Relaxed point defects in In2AlGaO6 (P-6m2)

Each is one defect in a periodic cell, named by the atoms that it adds and removes. Nearby atoms may have rearranged, and its site needn't be the most stable one. Unless it was free, the lattice is the bulk crystal's, which may come from another functional.

Ga in place of one O atom (Al9Ga10In18O53, charge -1), loosely relaxed in r2SCAN:
90
Lattice="9.8616 0 0 4.9308 8.5404 0 0 0 11.9581" pbc="T T T"
Al 6.56 1.911 0
Al 8.229 4.751 0.015
Al 11.497 4.751 0.011
Al 9.863 7.58 0.012
O 0.009 0.002 0.078
O 4.944 2.852 0.06
O 9.863 5.694 0.089
O 9.857 2.108 1.741
O 6.76 7.479 1.739
O 3.286 1.896 1.82
O 6.621 1.872 1.841
O 4.937 4.79 1.837
O 12.991 7.505 1.75
O 8.194 4.728 1.871
O 11.539 4.737 1.871
O 9.877 7.624 1.872
In 0.033 0.013 2.316
In 4.943 2.853 2.82
In 9.865 5.695 2.883
In 3.296 0.006 2.965
In 6.6 0.001 2.996
In 1.654 2.849 2.967
In 8.233 2.838 2.992
In 3.301 5.711 2.985
In 6.575 5.708 2.99
O 8.432 0.837 3.714
O 1.515 0.873 3.663
O 4.939 6.87 3.708
O 4.942 1.003 3.979
O 3.34 3.779 3.977
O 6.54 3.775 3.973
O 9.868 3.826 4.028
O 8.25 6.633 4.027
O 11.486 6.629 4.029
Ga 14.73 8.521 5.13
O 6.543 5.647 5.947
O 3.323 0.038 5.956
O 6.486 0.021 5.96
Ga 4.911 0.97 5.971
O 8.156 2.846 5.952
O 1.695 2.865 5.956
Ga 9.85 3.74 5.984
Ga 3.295 3.776 5.969
Ga 6.57 3.797 5.974
O 3.267 5.615 5.964
Ga 8.166 6.662 5.982
Ga 11.521 6.652 5.992
O 4.936 2.852 6.068
O 9.849 5.686 6.111
Ga 1.659 0.962 6.21
Ga 8.132 0.945 6.294
Ga 4.889 6.583 6.278
O 4.929 0.92 7.99
O 9.853 3.708 7.956
O 3.261 3.809 7.989
O 6.604 3.814 7.994
O 8.139 6.679 7.954
O 11.571 6.683 7.967
O 1.655 0.957 8.113
O 8.177 0.964 8.168
O 4.927 6.609 8.155
In 9.857 5.69 8.825
In 4.931 2.848 8.941
In 9.861 0.001 9.129
In 8.201 2.882 9.138
In 11.517 2.875 9.105
In 6.596 5.664 9.132
In 13.119 5.661 9.132
In 8.247 8.537 9.103
In 11.459 8.531 9.146
O 3.333 1.924 10.106
O 6.516 1.928 10.118
O 9.869 1.896 10.129
O 4.925 4.685 10.115
O 8.308 4.798 10.096
O 11.413 4.787 10.094
O 9.848 7.488 10.095
O 6.577 7.598 10.127
O 13.155 7.59 10.137
O 3.339 0.014 11.882
O 6.529 0.009 11.873
Al 3.316 1.914 11.946
Al 9.867 2.007 11.922
O 1.682 2.883 11.883
O 8.186 2.882 11.871
O 3.273 5.648 11.88
O 6.59 5.646 11.87
Al 6.673 7.54 11.921
Al 13.064 7.541 11.93
Al 4.935 4.724 11.956

Ga in place of one O atom (Al9Ga10In18O53, charge -3), loosely relaxed in r2SCAN:
90
Lattice="9.8616 0 0 4.9308 8.5404 0 0 0 11.9581" pbc="T T T"
O 3.277 5.67 0.023
O 9.867 5.676 0.015
O 8.254 8.533 0.057
O 14.759 8.514 0.067
O 3.408 2.071 1.699
O 9.75 2.065 1.699
O 6.608 7.289 1.657
O 6.572 1.853 1.821
O 4.979 4.737 1.818
O 8.17 4.74 1.823
O 11.5 4.68 1.849
O 13.008 7.546 1.811
O 9.982 7.558 1.818
In 8.293 8.528 2.61
In 14.699 8.513 2.58
In 4.94 2.85 2.947
In 8.213 2.851 2.936
In 3.287 5.646 2.89
In 9.861 5.652 2.903
In 1.652 2.802 2.975
In 6.575 5.722 3.075
In 11.503 8.532 3.067
O 6.581 3.774 4.032
O 9.79 3.85 4.05
O 11.512 6.581 4.034
Ga 1.61 0.627 4.108
O 5.011 1.011 4.054
O 8.111 1.031 4.059
O 3.361 3.852 4.051
O 4.834 6.441 4.072
O 8.307 6.508 4.059
Ga 8.177 0.95 5.983
Ga 4.972 0.954 5.989
Ga 3.294 3.797 5.99
Ga 6.579 3.814 6.009
Ga 9.862 3.8 5.99
O 6.581 5.698 5.953
Ga 4.914 6.621 5.971
Ga 8.233 6.631 5.976
Ga 11.505 6.627 6.004
O 11.502 8.499 5.974
O 4.945 2.859 6.06
O 8.214 2.859 6.082
O 11.51 2.966 6.109
O 9.884 5.685 6.132
O 13.123 5.678 6.161
Ga 1.646 0.979 6.251
O 14.58 8.433 6.334
O 8.411 8.455 6.344
O 5.04 0.987 8.005
O 8.114 0.979 8.005
O 3.275 3.726 8.007
O 9.887 3.742 8.007
O 6.572 3.841 7.991
O 5.013 6.534 8
O 8.151 6.536 8.001
O 11.501 6.698 7.995
O 1.636 0.996 8.075
In 3.287 5.669 8.911
In 9.863 5.674 8.945
In 8.267 8.501 8.865
In 14.741 8.495 8.873
In 4.946 2.848 9.023
In 8.208 2.847 8.996
In 11.507 8.539 9.146
In 11.505 2.853 9.187
In 6.576 5.669 9.193
O 3.326 1.81 10.072
O 9.817 1.811 10.078
O 6.581 1.916 10.1
O 4.831 4.724 10.091
O 8.311 4.715 10.093
O 11.51 4.812 10.094
O 13.202 7.54 10.082
O 9.808 7.551 10.085
O 6.577 7.672 10.071
O 6.572 5.61 11.72
O 11.504 2.85 11.799
O 11.505 8.52 11.829
Al 3.338 1.913 11.89
Al 6.577 1.911 11.941
Al 9.812 1.917 11.89
O 4.982 2.859 11.855
O 8.166 2.861 11.868
Al 4.932 4.715 11.94
Al 8.214 4.715 11.944
Al 6.58 7.538 11.873
Al 9.878 7.561 11.924
Al 13.127 7.55 11.917
Al 11.504 4.737 11.95

Ga in place of one O atom (Al9Ga10In18O53, charge +2, atomic moments summing to 0.8 μB), loosely relaxed in r2SCAN:
90
Lattice="9.8616 0 0 4.9308 8.5404 0 0 0 11.9581" pbc="T T T"
Al 6.553 1.893 0.01
Al 4.918 4.727 0.011
Al 8.225 4.748 0.022
Al 11.488 4.736 0.002
Al 9.846 7.581 0.002
O 14.781 8.534 0.039
O 4.896 2.825 0.118
O 9.857 5.691 0.082
O 12.962 7.482 1.739
O 9.899 2.02 1.803
O 6.701 7.565 1.801
O 3.187 1.837 1.916
O 6.626 1.861 1.869
O 8.185 4.722 1.88
O 11.52 4.72 1.873
O 4.921 4.805 1.868
O 9.845 7.616 1.873
In 14.736 8.507 2.214
In 4.925 2.843 2.819
In 9.859 5.692 2.857
In 8.217 2.844 2.991
In 11.493 2.86 3
In 6.572 5.693 2.98
In 13.124 5.687 2.97
In 8.223 8.522 3.008
In 11.487 8.521 2.965
O 8.425 0.792 3.764
O 4.902 6.9 3.757
O 4.939 0.986 4.003
O 3.322 3.781 4.002
O 6.527 3.772 3.986
O 9.859 3.812 4.031
O 8.228 6.629 4.031
O 11.491 6.636 4.042
O 1.438 0.831 4.176
Ga 14.668 8.465 4.887
O 3.365 0.016 5.945
O 6.647 0.066 5.934
O 8.184 2.868 5.906
O 3.378 5.722 5.928
O 6.574 5.656 5.914
Ga 4.995 0.964 5.967
O 1.696 2.909 5.952
Ga 3.332 3.845 5.967
Ga 6.563 3.791 5.974
Ga 9.86 3.808 5.988
Ga 8.226 6.636 5.988
Ga 11.559 6.675 5.998
Ga 1.868 1.081 6.108
O 4.935 2.85 6.059
O 9.891 5.712 6.084
Ga 8.192 1.061 6.307
Ga 5.009 6.564 6.308
O 1.581 0.912 7.93
O 4.946 0.91 7.947
O 9.839 3.724 7.936
O 3.263 3.832 7.948
O 8.146 6.662 7.936
O 11.579 6.684 7.943
O 6.61 3.814 7.964
O 8.215 0.961 8.133
O 4.936 6.634 8.134
In 4.928 2.845 8.927
In 9.862 5.694 8.863
In 11.506 2.867 9.048
In 6.598 5.661 9.149
In 13.119 5.658 9.146
In 8.235 8.531 9.055
In 11.46 8.533 9.138
In 0.001 0.001 9.152
In 8.202 2.884 9.156
O 3.291 1.902 10.066
O 6.513 1.933 10.117
O 9.891 1.896 10.112
O 4.934 4.673 10.118
O 8.285 4.785 10.11
O 11.419 4.758 10.082
O 9.834 7.51 10.082
O 6.585 7.615 10.112
O 13.14 7.589 10.114
O 3.315 0.014 11.909
O 6.517 0.003 11.881
Al 9.875 1.994 11.924
O 1.67 2.864 11.915
O 8.206 2.858 11.908
O 3.262 5.642 11.876
O 6.579 5.676 11.913
Al 13.027 7.522 11.903
Al 6.665 7.554 11.923
Al 3.274 1.89 11.956

Ga in place of one O atom (Al9Ga10In18O53, charge +4, atomic moments summing to 0.7 μB), loosely relaxed in r2SCAN:
90
Lattice="9.8616 0 0 4.9308 8.5404 0 0 0 11.9581" pbc="T T T"
Al 11.503 4.764 0.004
O 3.285 5.671 0.007
O 9.859 5.671 0.005
O 4.951 2.842 0.084
O 8.193 2.842 0.086
O 8.265 8.534 0.098
O 14.742 8.534 0.099
O 10.009 7.515 1.843
O 13 7.517 1.843
O 6.574 7.562 1.833
O 6.574 1.824 1.915
O 3.192 1.983 1.876
O 9.956 1.982 1.877
O 11.503 4.717 1.853
O 4.904 4.768 1.88
O 8.245 4.77 1.88
In 3.432 0.003 2.483
In 9.717 0.003 2.484
In 4.94 2.841 2.916
In 8.21 2.842 2.915
In 6.574 5.606 2.857
In 9.882 5.68 2.908
In 13.127 5.679 2.903
In 11.505 2.941 3.009
In 11.505 8.539 3.121
O 4.784 0.912 3.972
O 8.367 0.913 3.972
O 3.319 3.825 4.011
O 6.576 3.781 4.002
O 9.83 3.826 4.012
O 11.507 6.575 4.025
O 5.118 6.834 4.028
O 8.032 6.834 4.029
Ga 6.576 8.046 4.495
O 1.645 2.777 5.742
O 6.577 0.033 5.801
O 0.272 0.038 5.91
O 3.018 0.039 5.909
Ga 4.897 0.95 5.924
Ga 8.257 0.95 5.924
O 4.931 2.834 5.973
O 8.224 2.835 5.976
Ga 3.307 3.799 5.973
Ga 6.577 3.78 5.957
Ga 9.846 3.801 5.973
O 3.321 5.708 5.955
O 6.578 5.702 5.963
O 9.832 5.71 5.951
Ga 11.507 6.658 5.971
Ga 4.93 6.59 6.142
Ga 8.224 6.592 6.143
Ga 1.645 1.165 6.554
O 4.861 0.864 7.859
O 8.287 0.864 7.859
O 3.208 3.739 7.918
O 9.941 3.742 7.919
O 6.574 3.818 7.911
O 11.505 6.661 7.897
O 4.957 6.672 8.012
O 8.193 6.672 8.013
O 1.643 0.999 8.301
In 4.931 2.826 8.916
In 8.216 2.826 8.914
In 6.574 0.001 8.991
In 3.279 5.669 8.979
In 9.868 5.669 8.983
In 6.574 5.653 9.12
In 8.264 8.517 9.172
In 14.743 8.517 9.172
In 11.504 2.894 9.31
O 6.573 1.899 10.039
O 3.39 1.893 10.133
O 9.755 1.893 10.133
O 4.897 4.696 10.076
O 8.247 4.695 10.076
O 11.504 4.833 10.1
O 9.894 7.551 10.092
O 13.113 7.55 10.091
O 6.572 7.582 10.155
O 11.503 2.859 11.84
O 6.572 0.007 11.905
Al 3.313 1.946 11.95
Al 6.573 1.877 11.949
Al 4.916 4.725 11.939
Al 8.23 4.725 11.94
Al 6.574 7.543 11.946
Al 9.937 7.546 11.924
Al 13.072 7.546 11.923
Al 9.833 1.946 11.95
O 6.572 5.656 11.954

Ga in place of one O atom (Al9Ga10In18O53, charge -2, atomic moments summing to 0.8 μB), loosely relaxed in r2SCAN:
90
Lattice="9.8616 0 0 4.9308 8.5404 0 0 0 11.9581" pbc="T T T"
O 3.275 5.67 0.018
O 9.866 5.666 0.014
O 14.752 8.516 0.042
O 8.233 8.49 0.077
O 3.389 2.003 1.733
O 9.718 1.99 1.718
O 6.495 7.339 1.698
O 6.571 1.858 1.839
O 4.961 4.732 1.844
O 8.172 4.739 1.829
O 9.988 7.538 1.819
O 13.038 7.551 1.825
O 11.503 4.717 1.852
In 8.287 8.467 2.586
In 14.735 8.525 2.591
In 11.477 2.874 2.909
In 3.299 5.674 2.924
In 9.854 5.662 2.92
In 4.925 2.832 2.951
In 8.201 2.847 2.955
In 6.569 5.688 3.05
In 11.511 8.537 3.042
O 4.992 0.979 4.041
O 8.217 0.957 4.012
O 6.562 3.761 4.034
O 3.354 3.856 4.041
O 9.781 3.852 4.042
O 8.276 6.518 4.043
O 4.878 6.627 4.016
O 11.508 6.596 4.029
Ga 1.705 0.738 4.143
O 6.563 5.69 5.942
Ga 4.973 0.943 5.986
Ga 8.21 0.943 5.972
O 4.934 2.848 6.04
O 8.208 2.843 6.026
Ga 3.297 3.808 5.992
Ga 6.57 3.8 6.015
Ga 9.854 3.803 5.989
Ga 4.927 6.642 5.969
Ga 8.23 6.622 5.969
Ga 11.511 6.635 6.001
O 11.527 8.517 5.967
O 11.509 2.986 6.133
O 3.289 5.696 6.08
O 9.883 5.688 6.107
Ga 1.666 0.998 6.288
O 8.418 8.435 6.326
O 14.657 8.47 6.266
O 5.024 0.985 8.001
O 8.152 0.97 7.994
O 3.292 3.749 8.005
O 9.857 3.739 7.998
O 6.572 3.817 7.982
O 8.15 6.533 7.99
O 4.987 6.558 7.992
O 11.512 6.675 7.977
O 1.648 0.985 8.099
In 9.859 5.666 8.943
In 8.273 8.489 8.895
In 14.747 8.497 8.924
In 4.94 2.841 9.038
In 8.203 2.841 9.023
In 3.29 5.672 8.957
In 11.508 2.864 9.15
In 11.509 8.533 9.101
In 6.57 5.661 9.153
O 3.309 1.812 10.091
O 9.835 1.831 10.079
O 6.573 1.896 10.103
O 4.858 4.724 10.103
O 8.287 4.725 10.094
O 11.503 4.793 10.093
O 9.825 7.546 10.08
O 13.177 7.545 10.087
O 6.577 7.646 10.072
O 6.571 5.619 11.781
Al 3.32 1.903 11.907
Al 6.57 1.901 11.949
Al 9.808 1.909 11.89
O 11.495 2.847 11.861
O 4.965 2.851 11.886
O 8.167 2.857 11.872
Al 8.209 4.714 11.942
Al 11.502 4.737 11.946
Al 6.557 7.526 11.877
Al 9.884 7.545 11.917
Al 13.117 7.552 11.925
O 11.498 8.517 11.863
Al 4.931 4.715 11.955

Al in place of one O atom (Al10Ga9In18O53, charge +1), loosely relaxed in r2SCAN:
90
Lattice="9.8616 0 0 4.9308 8.5404 0 0 0 11.9581" pbc="T T T"
Al 3.275 1.884 0.002
Al 6.551 1.886 0.016
Al 4.914 4.721 0.014
Al 8.22 4.744 0.03
Al 11.49 4.733 0.006
Al 9.847 7.582 0.005
O 14.782 8.537 0.015
O 4.895 2.815 0.144
O 9.855 5.689 0.093
O 12.945 7.478 1.717
O 9.89 2.035 1.794
O 6.717 7.556 1.781
O 3.176 1.827 1.921
O 6.639 1.849 1.875
O 8.176 4.714 1.885
O 11.522 4.711 1.873
O 4.919 4.805 1.86
O 9.842 7.622 1.876
In 14.738 8.508 2.147
In 4.921 2.835 2.81
In 9.856 5.693 2.847
In 8.213 2.831 3.029
In 11.489 2.847 3.026
In 6.563 5.692 2.995
In 13.126 5.687 2.97
In 8.209 8.522 3.036
In 11.495 8.517 2.981
O 8.464 0.739 3.745
O 4.891 6.936 3.685
O 4.942 0.977 4.008
O 3.327 3.779 3.993
O 6.502 3.762 3.969
O 9.861 3.82 4.018
O 8.228 6.627 4.024
O 11.495 6.634 4.033
O 1.378 0.778 4.121
Al 14.679 8.432 4.73
O 3.309 0.053 5.94
O 6.708 0.098 5.947
O 1.695 2.903 5.926
O 8.171 2.938 5.897
O 6.602 5.631 5.922
O 3.397 5.725 5.941
Ga 5.002 0.949 5.975
Ga 6.545 3.794 5.99
Ga 9.863 3.828 5.988
Ga 3.326 3.851 5.973
Ga 8.215 6.657 5.993
Ga 11.596 6.702 5.999
Ga 1.694 1.044 6.129
O 4.927 2.845 6.072
O 9.903 5.741 6.081
Ga 8.395 1.114 6.312
Ga 5.074 6.681 6.312
O 9.843 3.731 7.943
O 8.148 6.665 7.948
O 1.589 0.921 7.985
O 4.939 0.898 7.951
O 3.254 3.818 7.961
O 6.6 3.805 7.996
O 11.579 6.681 7.952
O 8.209 0.978 8.158
O 4.941 6.608 8.165
In 4.923 2.837 8.93
In 9.863 5.696 8.856
In 11.504 2.865 9.06
In 13.123 5.652 9.129
In 8.233 8.531 9.055
In 11.465 8.536 9.112
In 8.195 2.882 9.163
In 6.593 5.653 9.155
In 14.785 8.536 9.159
O 3.298 1.902 10.08
O 6.5 1.927 10.131
O 9.889 1.904 10.122
O 4.925 4.656 10.135
O 8.289 4.786 10.118
O 11.419 4.76 10.09
O 9.839 7.509 10.085
O 6.59 7.611 10.12
O 13.128 7.581 10.116
O 3.322 0.014 11.907
O 6.509 0.002 11.883
Al 9.873 2.007 11.922
O 1.674 2.862 11.918
O 8.199 2.859 11.909
O 3.258 5.635 11.879
O 6.579 5.668 11.91
Al 6.68 7.545 11.918
Al 13.006 7.51 11.892

Al in place of one O atom (Al10Ga9In18O53, charge +3), loosely relaxed in r2SCAN:
90
Lattice="9.8616 0 0 4.9308 8.5404 0 0 0 11.9581" pbc="T T T"
O 6.55 0 0.024
Al 9.851 2.02 0.042
O 1.655 2.868 0.035
O 8.189 2.868 0.037
O 3.277 5.672 0.024
O 6.583 5.654 0.038
Al 6.681 7.517 0.043
Al 13.052 7.535 0.036
O 8.247 8.538 0.039
O 3.337 1.926 1.833
O 9.847 1.901 1.842
O 4.924 4.7 1.849
O 11.446 4.788 1.847
O 9.873 7.514 1.849
O 6.574 7.574 1.842
O 13.143 7.589 1.845
O 6.538 1.91 1.852
O 8.281 4.776 1.856
In 11.518 2.883 2.818
In 6.596 5.665 2.847
In 8.258 8.53 2.816
In 14.789 8.537 2.804
In 8.206 2.875 2.853
In 13.129 5.668 2.851
In 11.474 8.533 2.857
In 4.927 2.844 3.017
In 9.861 5.691 3.068
O 1.635 0.942 3.846
O 8.254 0.929 3.946
O 4.933 6.678 3.929
O 4.92 0.904 4.003
O 9.869 3.726 4.012
O 3.243 3.812 4.003
O 6.606 3.815 4.001
O 8.163 6.681 4.013
O 11.566 6.674 4.015
Ga 1.701 0.98 5.665
Ga 8.059 1.045 5.767
Ga 4.941 6.489 5.752
O 4.929 2.847 5.881
O 9.864 5.693 5.883
O 3.251 0.037 6.036
O 6.549 0.024 6.024
Ga 4.902 0.964 5.969
O 1.661 2.795 6.033
O 8.19 2.858 6.025
Ga 3.288 3.774 5.969
Ga 6.557 3.792 5.967
Ga 9.87 3.788 5.952
O 3.31 5.674 6.029
O 6.563 5.673 6.03
Ga 11.508 6.642 5.953
Ga 8.217 6.65 5.952
Al 0.061 0.026 7.276
O 8.455 0.82 7.85
O 4.927 0.993 7.939
O 3.322 3.771 7.938
O 6.531 3.77 7.938
O 9.866 3.808 7.917
O 8.234 6.637 7.917
O 11.498 6.637 7.917
O 4.941 6.917 7.891
O 1.41 0.814 8.064
In 8.222 2.869 8.942
In 6.597 5.683 8.944
In 13.133 5.689 8.941
In 11.491 8.526 8.942
In 11.502 2.866 8.962
In 8.234 8.526 8.96
In 4.93 2.846 9.131
In 9.862 5.691 9.101
In 0.028 0.008 9.806
O 6.673 1.838 10.032
O 4.929 4.854 10.035
O 3.207 1.85 10.054
O 8.187 4.724 10.067
O 11.538 4.731 10.067
O 13.051 7.538 10.127
O 9.866 7.623 10.068
O 9.839 2.043 10.153
O 6.699 7.496 10.157
O 4.94 2.848 11.794
Al 3.289 1.896 11.933
Al 6.58 1.892 11.935
Al 4.931 4.747 11.935
Al 8.224 4.745 11.94
Al 11.496 4.752 11.936
O 9.858 5.689 11.856
Al 9.866 7.577 11.937
O 4.932 8.537 11.935

Al in place of one O atom (Al10Ga9In18O53, charge +5), loosely relaxed in r2SCAN:
90
Lattice="9.8616 0 0 4.9308 8.5404 0 0 0 11.9581" pbc="T T T"
O 1.681 2.909 0.024
O 8.231 2.93 0.008
O 3.248 5.627 0.021
O 11.433 8.485 0.011
Al 3.298 1.897 0.062
Al 6.568 1.901 0.056
O 4.927 2.848 0.1
Al 4.937 4.737 0.062
Al 11.507 4.741 0.053
Al 8.244 4.771 0.058
O 6.656 5.734 0.094
O 9.877 5.683 0.109
Al 9.849 7.554 0.057
O 8.228 8.452 0.088
Al 9.891 2.259 0.183
Al 12.841 7.381 0.181
O 5.364 8.306 0.434
O 3.251 1.83 1.902
O 6.645 1.857 1.881
O 9.855 1.964 1.917
O 8.193 4.738 1.932
O 11.538 4.727 1.918
O 4.969 4.81 1.901
O 9.852 7.614 1.933
O 13.095 7.565 1.912
In 4.951 2.838 2.831
In 9.787 0.046 2.851
In 9.88 5.683 2.914
In 11.497 8.538 3.049
In 3.435 0.053 3.134
In 1.672 2.872 3.052
In 8.217 2.858 3.055
In 6.604 5.542 3.127
In 3.281 5.659 3.055
O 1.615 0.832 3.9
O 5.022 6.73 3.899
O 8.257 0.928 4.025
O 3.372 3.749 4.031
O 8.196 6.656 3.99
O 5.009 1.042 4.078
O 6.535 3.689 4.078
O 9.866 3.834 4.066
O 11.478 6.627 4.064
Ga 4.96 6.558 5.85
Ga 1.734 0.972 5.851
Ga 8.166 0.983 5.926
O 1.668 2.833 5.89
O 3.316 5.686 5.887
O 6.602 5.661 5.912
O 8.265 8.539 5.908
Ga 4.978 0.967 6.036
O 8.243 2.842 5.991
Ga 3.32 3.78 6.008
Ga 6.586 3.753 6.037
Ga 9.882 3.782 6.027
Ga 8.234 6.636 6.006
Ga 11.531 6.638 6.026
O 4.965 8.524 6.002
O 11.526 8.528 5.996
O 4.943 2.845 6.136
O 9.876 5.69 6.184
O 1.776 1.033 7.89
O 4.926 6.489 7.892
O 4.978 0.925 7.992
O 8.172 0.979 7.984
O 3.276 3.806 7.991
O 6.625 3.77 7.992
O 8.142 6.69 7.983
O 9.885 3.67 8.05
O 11.63 6.688 8.051
In 4.994 8.506 8.121
In 3.347 0.023 9.005
In 4.943 2.842 8.988
In 6.587 5.635 9.002
In 9.874 5.687 8.959
In 6.568 0.003 9.133
In 1.696 2.855 9.113
In 8.215 2.852 9.139
In 3.307 5.647 9.117
O 8.237 4.8 10.131
O 11.473 4.761 10.134
O 9.826 7.545 10.129
O 6.373 7.708 10.073
O 3.293 1.85 10.16
O 6.586 1.89 10.163
O 4.978 4.766 10.162
O 9.867 1.677 10.355
O 13.341 7.699 10.361
Al 4.943 8.533 10.721
Al 6.832 7.446 11.819

Al in place of one O atom (Al10Ga9In18O53, charge -1), loosely relaxed in r2SCAN:
90
Lattice="9.8616 0 0 4.9308 8.5404 0 0 0 11.9581" pbc="T T T"
O 6.525 0.012 0.04
Al 9.861 2.039 0.036
O 1.683 2.882 0.04
O 6.585 5.64 0.045
Al 6.695 7.517 0.034
Al 13.031 7.524 0.03
O 3.338 0.012 0.07
O 8.178 2.881 0.072
O 3.272 5.644 0.076
O 3.343 1.942 1.818
O 6.512 1.917 1.818
O 9.872 1.919 1.816
O 4.941 4.674 1.815
O 8.295 4.798 1.84
O 11.412 4.779 1.839
O 9.872 7.492 1.838
O 6.589 7.574 1.814
O 13.123 7.592 1.811
In 0.002 0 2.773
In 8.199 2.878 2.819
In 6.594 5.66 2.849
In 13.123 5.658 2.8
In 8.262 8.539 2.81
In 11.464 8.532 2.848
In 11.525 2.883 2.855
In 4.935 2.849 3.01
In 9.856 5.689 3.107
O 1.671 0.951 3.777
O 8.209 0.957 3.787
O 4.915 6.626 3.778
O 4.924 0.918 3.955
O 9.847 3.714 3.982
O 3.27 3.827 3.955
O 6.614 3.806 3.955
O 8.151 6.689 3.98
O 11.571 6.663 3.982
Ga 8.271 0.845 5.672
Ga 1.591 0.901 5.665
Ga 4.868 6.749 5.661
O 9.842 5.68 5.847
O 4.941 2.853 5.877
O 3.336 0.042 6.018
O 6.525 0.021 5.987
Ga 4.937 0.967 5.971
O 8.165 2.812 6.035
O 1.702 2.853 5.97
Ga 9.854 3.721 5.953
Ga 3.299 3.786 5.97
Ga 6.582 3.803 5.973
O 3.287 5.639 6.042
O 6.517 5.668 5.993
Ga 11.517 6.646 5.954
Ga 8.153 6.668 5.952
Al 0.038 0.029 7.175
O 9.878 3.819 7.926
O 8.236 6.624 7.926
O 11.471 6.638 7.931
O 4.948 1.006 7.976
O 3.331 3.753 7.976
O 6.525 3.781 7.98
O 8.496 0.791 8.227
O 4.948 6.966 8.217
O 1.386 0.809 8.266
In 8.231 2.834 8.908
In 6.571 5.712 8.948
In 13.159 5.712 8.894
In 8.209 8.537 8.921
In 11.498 2.84 8.971
In 11.526 8.536 8.954
In 4.937 2.85 9.139
In 9.86 5.691 9.083
In 0.002 0.001 9.778
O 3.239 1.854 10.088
O 6.647 1.865 10.082
O 8.187 4.716 10.068
O 11.549 4.737 10.069
O 4.917 4.828 10.079
O 9.855 7.631 10.068
O 9.848 2.105 10.212
O 6.755 7.493 10.21
O 12.983 7.476 10.202
O 4.937 2.849 11.819
O 9.861 5.692 11.843
Al 3.304 1.907 11.937
Al 6.563 1.904 11.935
Al 4.932 4.73 11.933
Al 8.222 4.746 11.927
Al 11.499 4.748 11.925
Al 9.863 7.582 11.925
O 14.787 8.537 11.922

Al in place of one O atom (Al10Ga9In18O53, charge +2, atomic moments summing to 0.7 μB), loosely relaxed in r2SCAN:
90
Lattice="9.8616 0 0 4.9308 8.5404 0 0 0 11.9581" pbc="T T T"
Al 3.273 1.889 0.003
Al 6.555 1.893 0.015
Al 4.917 4.73 0.016
Al 8.222 4.747 0.025
Al 11.489 4.736 0.005
Al 9.846 7.581 0.005
O 14.78 8.535 0.01
O 4.897 2.826 0.143
O 9.856 5.69 0.086
O 12.96 7.482 1.734
O 9.896 2.023 1.798
O 6.703 7.561 1.796
O 3.178 1.833 1.928
O 6.637 1.855 1.881
O 8.182 4.722 1.884
O 11.521 4.719 1.877
O 4.922 4.818 1.879
O 9.845 7.617 1.877
In 14.736 8.507 2.141
In 4.926 2.843 2.82
In 9.858 5.692 2.854
In 8.217 2.843 3
In 11.492 2.861 3.011
In 6.572 5.694 2.991
In 13.125 5.689 2.977
In 8.224 8.521 3.017
In 11.489 8.521 2.974
O 8.459 0.768 3.779
O 4.899 6.943 3.769
O 4.942 0.986 4.004
O 3.324 3.784 4.002
O 6.528 3.772 3.987
O 9.858 3.806 4.027
O 8.223 6.632 4.027
O 11.496 6.638 4.036
O 1.383 0.797 4.184
Al 14.68 8.472 4.704
O 3.353 0.023 5.937
O 6.661 0.07 5.937
O 1.697 2.892 5.941
O 8.185 2.857 5.911
O 3.388 5.731 5.931
O 6.566 5.661 5.918
Ga 4.998 0.963 5.972
Ga 3.332 3.846 5.972
Ga 6.566 3.792 5.981
Ga 9.86 3.802 5.992
Ga 8.222 6.638 5.992
Ga 11.565 6.677 6
Ga 1.821 1.052 6.125
O 4.937 2.851 6.061
O 9.89 5.711 6.07
Ga 8.258 1.03 6.305
Ga 5.015 6.635 6.306
O 4.942 0.91 7.948
O 9.843 3.727 7.938
O 3.26 3.828 7.949
O 8.15 6.664 7.938
O 11.572 6.68 7.943
O 1.586 0.916 7.956
O 6.609 3.814 7.97
O 8.214 0.962 8.14
O 4.937 6.633 8.14
In 4.927 2.845 8.929
In 9.861 5.693 8.868
In 8.198 2.883 9.149
In 11.508 2.868 9.057
In 6.595 5.659 9.144
In 13.121 5.655 9.134
In 8.237 8.533 9.061
In 11.458 8.535 9.127
In 9.859 0 9.162
O 3.297 1.905 10.077
O 6.509 1.932 10.124
O 9.887 1.904 10.114
O 4.93 4.67 10.125
O 8.282 4.783 10.114
O 11.422 4.76 10.088
O 9.835 7.512 10.087
O 6.59 7.61 10.113
O 13.129 7.582 10.112
O 3.317 0.014 11.914
O 6.514 0.004 11.888
Al 9.873 2.008 11.917
O 1.67 2.865 11.918
O 8.203 2.86 11.915
O 3.26 5.64 11.885
O 6.579 5.674 11.918
Al 6.676 7.546 11.917
Al 13.01 7.513 11.893
